Relaxed structures from a DFT study of SiHOCH(CH2N(CH3)2)(CH3) adsorbed on Cu(111)

They can include metastable forms and reference structures, such as a clean host or a free molecule. Learned potentials proposed many of the starting structures, and made any amorphous part.

A slab (C5Cu64H13NOSi), relaxed in rev-vdW-DF2 with the first 32 atoms held:
85
Lattice="10.2041 0 0 -5.102 8.837 0 0 0 25" pbc="T T F"
Cu 1.276 0.736 6
Cu 3.826 0.736 6
Cu 6.378 0.736 6
Cu 8.929 0.736 6
Cu 0 2.946 6
Cu 2.551 2.946 6
Cu 5.102 2.946 6
Cu 7.653 2.946 6
Cu -1.276 5.155 6
Cu 1.275 5.155 6
Cu 3.826 5.155 6
Cu 6.378 5.155 6
Cu -2.551 7.364 6
Cu 0 7.364 6
Cu 2.551 7.364 6
Cu 5.102 7.364 6
Cu 0 0 8.083
Cu 2.551 0 8.083
Cu 5.102 0 8.083
Cu 7.653 0 8.083
Cu -1.276 2.209 8.083
Cu 1.275 2.209 8.083
Cu 3.826 2.209 8.083
Cu 6.378 2.209 8.083
Cu -2.551 4.418 8.083
Cu 0 4.418 8.083
Cu 2.551 4.418 8.083
Cu 5.102 4.418 8.083
Cu -3.827 6.628 8.083
Cu -1.276 6.628 8.083
Cu 1.276 6.628 8.083
Cu 3.826 6.628 8.083
Cu -0.038 1.496 10.145
Cu 2.523 1.495 10.145
Cu 5.085 1.484 10.145
Cu 7.614 1.491 10.115
Cu -1.312 3.699 10.15
Cu 1.236 3.705 10.149
Cu 3.793 3.702 10.137
Cu -0.036 5.91 10.147
Cu 2.514 5.914 10.144
Cu -3.86 8.118 10.14
Cu -1.304 8.114 10.142
Cu 3.782 8.123 10.146
Cu 6.36 3.715 10.195
Cu -2.605 5.895 10.192
Cu 5.089 5.89 10.189
Cu 1.24 8.125 10.156
Cu 1.242 0.764 12.2
Cu 3.779 0.753 12.205
Cu 8.905 0.759 12.201
Cu -0.032 2.974 12.227
Cu 2.498 2.97 12.203
Cu 5.038 2.969 12.157
Cu 7.652 2.962 12.234
Cu -1.306 5.18 12.199
Cu 1.23 5.18 12.22
Cu 3.762 5.181 12.196
Cu -2.588 7.401 12.184
Cu -0.051 7.38 12.218
Cu 2.502 7.38 12.219
Cu 5.053 7.399 12.173
Cu 6.318 0.726 12.258
Cu 6.327 5.182 12.482
Si 7.409 1.55 14.113
H 5.038 3.008 14.098
H -3.537 7.46 14.701
H -1.817 5.908 14.818
H 4.95 6.973 14.794
N 6.347 5.371 14.853
H 8.437 0.904 15.003
H -2.114 4.174 15.105
C 5.335 3.022 15.18
C 5.961 6.762 15.175
O 6.57 2.335 15.336
C -2.469 5.184 15.328
H 4.397 4.893 15.432
H 4.192 1.247 15.6
C 5.409 4.486 15.589
H 3.272 2.759 15.801
C 4.253 2.285 15.956
H 5.976 6.929 16.271
H -2.411 5.353 16.422
H 5.633 4.553 16.675
H 4.485 2.276 17.032

A slab (C5Cu64H13NOSi), relaxed in rev-vdW-DF2 with the first 32 atoms held:
85
Lattice="10.2041 0 0 -5.102 8.837 0 0 0 25" pbc="T T F"
Cu 1.276 0.736 6
Cu 3.826 0.736 6
Cu 6.378 0.736 6
Cu 8.929 0.736 6
Cu 0 2.946 6
Cu 2.551 2.946 6
Cu 5.102 2.946 6
Cu 7.653 2.946 6
Cu -1.276 5.155 6
Cu 1.275 5.155 6
Cu 3.826 5.155 6
Cu 6.378 5.155 6
Cu -2.551 7.364 6
Cu 0 7.364 6
Cu 2.551 7.364 6
Cu 5.102 7.364 6
Cu 0 0 8.083
Cu 2.551 0 8.083
Cu 5.102 0 8.083
Cu 7.653 0 8.083
Cu -1.276 2.209 8.083
Cu 1.275 2.209 8.083
Cu 3.826 2.209 8.083
Cu 6.378 2.209 8.083
Cu -2.551 4.418 8.083
Cu 0 4.418 8.083
Cu 2.551 4.418 8.083
Cu 5.102 4.418 8.083
Cu -3.827 6.628 8.083
Cu -1.276 6.628 8.083
Cu 1.276 6.628 8.083
Cu 3.826 6.628 8.083
Cu -0.035 1.489 10.147
Cu 5.065 1.492 10.146
Cu 7.619 1.488 10.142
Cu 1.253 3.697 10.149
Cu 3.794 3.699 10.127
Cu 2.522 5.905 10.134
Cu -3.859 8.121 10.145
Cu -1.31 8.121 10.135
Cu 1.242 8.116 10.143
Cu 3.792 8.116 10.142
Cu 2.524 1.498 10.164
Cu -1.311 3.722 10.189
Cu 6.336 3.707 10.157
Cu -2.572 5.898 10.193
Cu -0.056 5.898 10.179
Cu 5.072 5.905 10.155
Cu 3.779 0.743 12.223
Cu 6.342 0.743 12.222
Cu 1.23 0.762 12.227
Cu 8.889 0.757 12.219
Cu 5.057 2.897 12.216
Cu 7.613 2.938 12.184
Cu -0.028 2.953 12.2
Cu 2.506 2.961 12.239
Cu 1.236 5.172 12.181
Cu 3.739 5.214 12.219
Cu 6.364 5.211 12.217
Cu -2.588 7.419 12.188
Cu -0.042 7.4 12.183
Cu 2.505 7.395 12.208
Cu 5.053 7.414 12.197
Cu -1.308 5.17 12.439
Si 4.618 4.165 14.052
O 6.077 4.935 14.451
H 0.846 5.113 14.694
N -1.266 5.191 14.842
H 0.16 6.758 14.785
H -2.304 7.011 14.797
H -0.546 3.221 14.969
H 7.889 3.364 15.089
C 0.067 5.73 15.167
H 5.541 7.457 15.226
C -1.365 3.826 15.386
H 3.983 3.868 15.393
C -2.264 6.111 15.44
C 6.526 5.576 15.651
C 5.595 6.718 16.042
H 4.581 6.341 16.238
H 0.228 5.738 16.265
H -1.907 6.435 16.441
H -1.278 3.827 16.492
H 6.531 4.811 16.451
H 5.957 7.221 16.951

A slab (C5Cu64H13NOSi), relaxed in rev-vdW-DF2 with the first 32 atoms held:
85
Lattice="10.2041 0 0 -5.102 8.837 0 0 0 25" pbc="T T F"
Cu 1.276 0.736 6
Cu 3.826 0.736 6
Cu 6.378 0.736 6
Cu 8.929 0.736 6
Cu 0 2.946 6
Cu 2.551 2.946 6
Cu 5.102 2.946 6
Cu 7.653 2.946 6
Cu -1.276 5.155 6
Cu 1.275 5.155 6
Cu 3.826 5.155 6
Cu 6.378 5.155 6
Cu -2.551 7.364 6
Cu 0 7.364 6
Cu 2.551 7.364 6
Cu 5.102 7.364 6
Cu 0 0 8.083
Cu 2.551 0 8.083
Cu 5.102 0 8.083
Cu 7.653 0 8.083
Cu -1.276 2.209 8.083
Cu 1.275 2.209 8.083
Cu 3.826 2.209 8.083
Cu 6.378 2.209 8.083
Cu -2.551 4.418 8.083
Cu 0 4.418 8.083
Cu 2.551 4.418 8.083
Cu 5.102 4.418 8.083
Cu -3.827 6.628 8.083
Cu -1.276 6.628 8.083
Cu 1.276 6.628 8.083
Cu 3.826 6.628 8.083
Cu -0.024 1.489 10.146
Cu 2.522 1.487 10.143
Cu 7.621 1.496 10.146
Cu -1.314 3.7 10.141
Cu 3.796 3.699 10.145
Cu 6.343 3.701 10.147
Cu -2.588 5.916 10.143
Cu 5.069 5.909 10.146
Cu -3.852 8.117 10.142
Cu -1.315 8.123 10.124
Cu 1.239 8.126 10.137
Cu 3.799 8.119 10.142
Cu 5.055 1.49 10.158
Cu 1.241 3.726 10.189
Cu -0.022 5.9 10.187
Cu 2.492 5.899 10.192
Cu 1.232 0.76 12.212
Cu 6.345 0.778 12.2
Cu 8.888 0.762 12.211
Cu -0.059 2.958 12.181
Cu 2.522 2.971 12.192
Cu 5.066 2.977 12.224
Cu 7.607 2.97 12.223
Cu -1.339 5.164 12.193
Cu 3.795 5.175 12.191
Cu 6.329 5.168 12.224
Cu -2.605 7.349 12.223
Cu -0.036 7.407 12.159
Cu 2.526 7.409 12.178
Cu 5.061 7.381 12.212
Cu 3.797 0.792 12.264
Cu 1.218 5.194 12.467
Si -2.204 8.585 14.127
H 0.5 7.701 14.157
H 1.732 3.143 14.745
H -0.027 3.444 14.84
N 1.181 5.188 14.785
H 3.261 4.873 14.875
H 2.785 6.582 14.869
H 1.81 0.263 15.03
H -0.851 5.619 15.006
C 0.959 3.784 15.192
C 0.13 7.511 15.2
C 2.52 5.59 15.257
O -1.208 7.995 15.332
C 0.1 5.992 15.419
H 5.985 0.556 15.912
H 2.039 8.061 16.126
C 0.976 8.328 16.167
H 1.002 3.686 16.296
H 2.565 5.598 16.365
H 0.096 5.786 16.511
H 0.612 8.182 17.195

A slab (C5Cu64H13NOSi), relaxed in rev-vdW-DF2 with the first 32 atoms held:
85
Lattice="10.2041 0 0 -5.102 8.837 0 0 0 25" pbc="T T F"
Cu 1.276 0.736 6
Cu 3.826 0.736 6
Cu 6.378 0.736 6
Cu 8.929 0.736 6
Cu 0 2.946 6
Cu 2.551 2.946 6
Cu 5.102 2.946 6
Cu 7.653 2.946 6
Cu -1.276 5.155 6
Cu 1.275 5.155 6
Cu 3.826 5.155 6
Cu 6.378 5.155 6
Cu -2.551 7.364 6
Cu 0 7.364 6
Cu 2.551 7.364 6
Cu 5.102 7.364 6
Cu 0 0 8.083
Cu 2.551 0 8.083
Cu 5.102 0 8.083
Cu 7.653 0 8.083
Cu -1.276 2.209 8.083
Cu 1.275 2.209 8.083
Cu 3.826 2.209 8.083
Cu 6.378 2.209 8.083
Cu -2.551 4.418 8.083
Cu 0 4.418 8.083
Cu 2.551 4.418 8.083
Cu 5.102 4.418 8.083
Cu -3.827 6.628 8.083
Cu -1.276 6.628 8.083
Cu 1.276 6.628 8.083
Cu 3.826 6.628 8.083
Cu -0.031 1.492 10.147
Cu 5.067 1.489 10.136
Cu -1.306 3.696 10.141
Cu 6.351 3.706 10.129
Cu 5.076 5.912 10.129
Cu -3.862 8.126 10.147
Cu -1.317 8.114 10.132
Cu 1.24 8.117 10.139
Cu 3.795 8.113 10.149
Cu 2.519 1.509 10.168
Cu 7.616 1.489 10.154
Cu 1.254 3.72 10.21
Cu 3.794 3.699 10.151
Cu -2.601 5.907 10.153
Cu -0.021 5.897 10.178
Cu 2.501 5.896 10.177
Cu 3.785 0.734 12.199
Cu 6.347 0.737 12.221
Cu 1.229 0.754 12.214
Cu 8.893 0.757 12.222
Cu 5.132 2.897 12.172
Cu -0.057 2.956 12.204
Cu 7.631 2.956 12.224
Cu -1.354 5.166 12.175
Cu 3.796 5.26 12.184
Cu -2.604 7.383 12.204
Cu -0.055 7.403 12.181
Cu 2.501 7.409 12.2
Cu 5.067 7.408 12.225
Cu 2.499 2.956 12.263
Cu 6.311 5.17 12.256
Cu 1.206 5.198 12.423
Si 4.566 4.076 14.01
O 3.109 3.347 14.483
H -0.543 6.771 14.648
H -1.151 5.092 14.718
N 0.949 5.292 14.917
H 0.421 3.268 14.959
H 1.72 7.241 15.039
C -0.416 5.795 15.141
H 5.166 4.491 15.336
H 2.933 5.973 15.269
C 1.896 6.255 15.494
H 1.808 1.311 15.566
C 1.033 3.964 15.561
C 2.428 3.376 15.741
H -0.62 5.912 16.227
C 2.342 1.954 16.282
H 3.351 1.544 16.429
H 3.018 4.003 16.437
H 0.578 4.018 16.575
H 1.77 6.34 16.594
H 1.81 1.931 17.245

A slab (C5Cu64H13NOSi), relaxed in rev-vdW-DF2 with the first 32 atoms held:
85
Lattice="10.2041 0 0 -5.102 8.837 0 0 0 25" pbc="T T F"
Cu 1.276 0.736 6
Cu 3.826 0.736 6
Cu 6.378 0.736 6
Cu 8.929 0.736 6
Cu 0 2.946 6
Cu 2.551 2.946 6
Cu 5.102 2.946 6
Cu 7.653 2.946 6
Cu -1.276 5.155 6
Cu 1.275 5.155 6
Cu 3.826 5.155 6
Cu 6.378 5.155 6
Cu -2.551 7.364 6
Cu 0 7.364 6
Cu 2.551 7.364 6
Cu 5.102 7.364 6
Cu 0 0 8.083
Cu 2.551 0 8.083
Cu 5.102 0 8.083
Cu 7.653 0 8.083
Cu -1.276 2.209 8.083
Cu 1.275 2.209 8.083
Cu 3.826 2.209 8.083
Cu 6.378 2.209 8.083
Cu -2.551 4.418 8.083
Cu 0 4.418 8.083
Cu 2.551 4.418 8.083
Cu 5.102 4.418 8.083
Cu -3.827 6.628 8.083
Cu -1.276 6.628 8.083
Cu 1.276 6.628 8.083
Cu 3.826 6.628 8.083
Cu -0.032 1.5 10.125
Cu 7.632 1.491 10.144
Cu -1.31 3.704 10.132
Cu 1.23 3.705 10.149
Cu -2.581 5.91 10.146
Cu 2.513 5.905 10.136
Cu 5.07 5.91 10.143
Cu -1.307 8.12 10.146
Cu 1.242 8.12 10.144
Cu 3.789 8.119 10.141
Cu 2.507 1.491 10.15
Cu 5.066 1.518 10.185
Cu 3.816 3.69 10.179
Cu 6.333 3.68 10.204
Cu -0.034 5.912 10.153
Cu -3.865 8.122 10.152
Cu 6.34 0.746 12.178
Cu 8.902 0.702 12.203
Cu 1.225 0.752 12.227
Cu 3.772 0.75 12.186
Cu -0.056 3.02 12.236
Cu 2.492 2.973 12.172
Cu 7.652 2.976 12.219
Cu -1.317 5.199 12.224
Cu 1.234 5.19 12.217
Cu 3.775 5.194 12.174
Cu 6.348 5.194 12.191
Cu -2.591 7.39 12.218
Cu -0.044 7.393 12.22
Cu 2.499 7.377 12.209
Cu 5.063 7.375 12.22
Cu 5.072 2.976 12.466
Si -0.685 1.774 14.124
H 6.71 1.158 14.211
H 3.537 4.636 14.668
H 2.976 2.383 14.825
N 4.966 3.075 14.774
H 5.233 5.179 14.83
H 4.197 1.094 14.869
H 0.508 1.793 15.041
H 6.95 3.651 15.05
C 6.964 1.519 15.242
C 3.957 2.102 15.235
C 4.501 4.426 15.155
O 8.372 1.737 15.337
C 6.276 2.875 15.445
H 2.085 8.356 15.998
H 5.554 0.18 16.24
C 6.622 0.429 16.247
H 3.893 2.092 16.342
H 4.371 4.497 16.254
H 6.154 3.06 16.535
H 6.905 0.751 17.26
